Relaxed crystal structures

KLiCdS2 (I-4m2), relaxed in r2SCAN:
{"group": "I-4m2", "cell": {"a": 4.151, "c": 13.567}, "sites": [["K", "2a", 0, 0, 0], ["Li", "2c", 0, 0.5, 0.25], ["Cd", "2d", 0, 0.5, 0.75], ["S", "4e", 0, 0, 0.3579]]}

CsLiCaS2 (I-4m2), relaxed in r2SCAN:
{"group": "I-4m2", "cell": {"a": 4.514, "c": 14.425}, "sites": [["Cs", "2a", 0, 0, 0], ["Li", "2c", 0, 0.5, 0.25], ["Ca", "2d", 0, 0.5, 0.75], ["S", "4e", 0, 0, 0.3456]]}

LiCuZnS2 (P3m1), relaxed in r2SCAN:
{"group": "P3m1", "cell": {"a": 3.839, "c": 6.513}, "sites": [["Li", "1a", 0, 0, 0], ["Cu", "1c", "2/3", "1/3", 0.2473], ["Zn", "1b", "1/3", "2/3", 0.6067], ["S", "1b", "1/3", "2/3", 0.2467], ["S", "1c", "2/3", "1/3", 0.7454]]}

CsLiCdS2 (P3m1), relaxed in r2SCAN:
{"group": "P3m1", "cell": {"a": 4.251, "c": 8.407}, "sites": [["Cs", "1a", 0, 0, 0], ["Li", "1c", "2/3", "1/3", 0.3547], ["Cd", "1b", "1/3", "2/3", 0.5873], ["S", "1b", "1/3", "2/3", 0.2898], ["S", "1c", "2/3", "1/3", 0.6902]]}

CsLiPbS2 (I-4m2), relaxed in r2SCAN:
{"group": "I-4m2", "cell": {"a": 4.636, "c": 14.612}, "sites": [["Cs", "2a", 0, 0, 0], ["Li", "2c", 0, 0.5, 0.25], ["Pb", "2d", 0, 0.5, 0.75], ["S", "4e", 0, 0, 0.3551]]}

LiCuCdS2 (P3m1), relaxed in r2SCAN:
{"group": "P3m1", "cell": {"a": 3.924, "c": 6.834}, "sites": [["Li", "1a", 0, 0, 0], ["Cu", "1c", "2/3", "1/3", 0.2311], ["Cd", "1b", "1/3", "2/3", 0.6131], ["S", "1b", "1/3", "2/3", 0.2457], ["S", "1c", "2/3", "1/3", 0.7929]]}

LiCuMgS2 (P3m1), relaxed in r2SCAN:
{"group": "P3m1", "cell": {"a": 3.888, "c": 6.676}, "sites": [["Li", "1a", 0, 0, 0], ["Cu", "1c", "2/3", "1/3", 0.2577], ["Mg", "1b", "1/3", "2/3", 0.6092], ["S", "1b", "1/3", "2/3", 0.2422], ["S", "1c", "2/3", "1/3", 0.7599]]}

LiCuHgS2 (P3m1), relaxed in r2SCAN:
{"group": "P3m1", "cell": {"a": 3.938, "c": 6.792}, "sites": [["Li", "1a", 0, 0, 0], ["Cu", "1c", "2/3", "1/3", 0.1975], ["Hg", "1b", "1/3", "2/3", 0.6232], ["S", "1b", "1/3", "2/3", 0.261], ["S", "1c", "2/3", "1/3", 0.833]]}

LiZnInS2 (R3m), relaxed in r2SCAN:
{"group": "R3m", "cell": {"a": 3.751, "c": 24.808}, "sites": [["Li", "3a", 0, 0, 0], ["In", "3a", 0, 0, 0.4592], ["Zn", "3a", 0, 0, 0.5647], ["S", "3a", 0, 0, 0.7337], ["S", "3a", 0, 0, 0.2708]]}

LiZnGaS2 (R3m), relaxed in r2SCAN:
{"group": "R3m", "cell": {"a": 3.649, "c": 24.068}, "sites": [["Li", "3a", 0, 0, 0], ["Ga", "3a", 0, 0, 0.4617], ["Zn", "3a", 0, 0, 0.5622], ["S", "3a", 0, 0, 0.7442], ["S", "3a", 0, 0, 0.2736]]}

LiGaS2 (P-4m2), relaxed in r2SCAN:
{"group": "P-4m2", "cell": {"a": 3.705, "c": 5.748}, "sites": [["Li", "1a", 0, 0, 0], ["Ga", "1c", 0.5, 0.5, 0.5], ["S", "2g", 0, 0.5, 0.2648]]}

LiCdInS2 (R3m), relaxed in r2SCAN:
{"group": "R3m", "cell": {"a": 3.858, "c": 25.813}, "sites": [["Li", "3a", 0, 0, 0], ["In", "3a", 0, 0, 0.4593], ["Cd", "3a", 0, 0, 0.5657], ["S", "3a", 0, 0, 0.7401], ["S", "3a", 0, 0, 0.2838]]}

LiTlCdS2 (R3m), relaxed in r2SCAN:
{"group": "R3m", "cell": {"a": 3.956, "c": 25.626}, "sites": [["Li", "3a", 0, 0, 0], ["Tl", "3a", 0, 0, 0.4471], ["Cd", "3a", 0, 0, 0.5579], ["S", "3a", 0, 0, 0.7205], ["S", "3a", 0, 0, 0.2668]]}

LiCdInS2 (P3m1), relaxed in r2SCAN:
{"group": "P3m1", "cell": {"a": 3.893, "c": 8.91}, "sites": [["S", "1a", 0, 0, 0], ["Li", "1b", "1/3", "2/3", 0.1238], ["S", "1b", "1/3", "2/3", 0.3976], ["In", "1c", "2/3", "1/3", 0.5395], ["Cd", "1c", "2/3", "1/3", 0.8463]]}

LiCdInS2 (R3m), relaxed in PBEsol:
{"group": "R3m", "cell": {"a": 3.82, "c": 25.42}, "sites": [["Li", "3a", 0, 0, 0], ["In", "3a", 0, 0, 0.4574], ["Cd", "3a", 0, 0, 0.5647], ["S", "3a", 0, 0, 0.7367], ["S", "3a", 0, 0, 0.2827]]}

LiCdInS2 (P3m1), relaxed in PBEsol:
{"group": "P3m1", "cell": {"a": 3.858, "c": 8.851}, "sites": [["S", "1a", 0, 0, 0], ["Li", "1b", "1/3", "2/3", 0.1241], ["S", "1b", "1/3", "2/3", 0.3976], ["In", "1c", "2/3", "1/3", 0.5411], ["Cd", "1c", "2/3", "1/3", 0.8476]]}
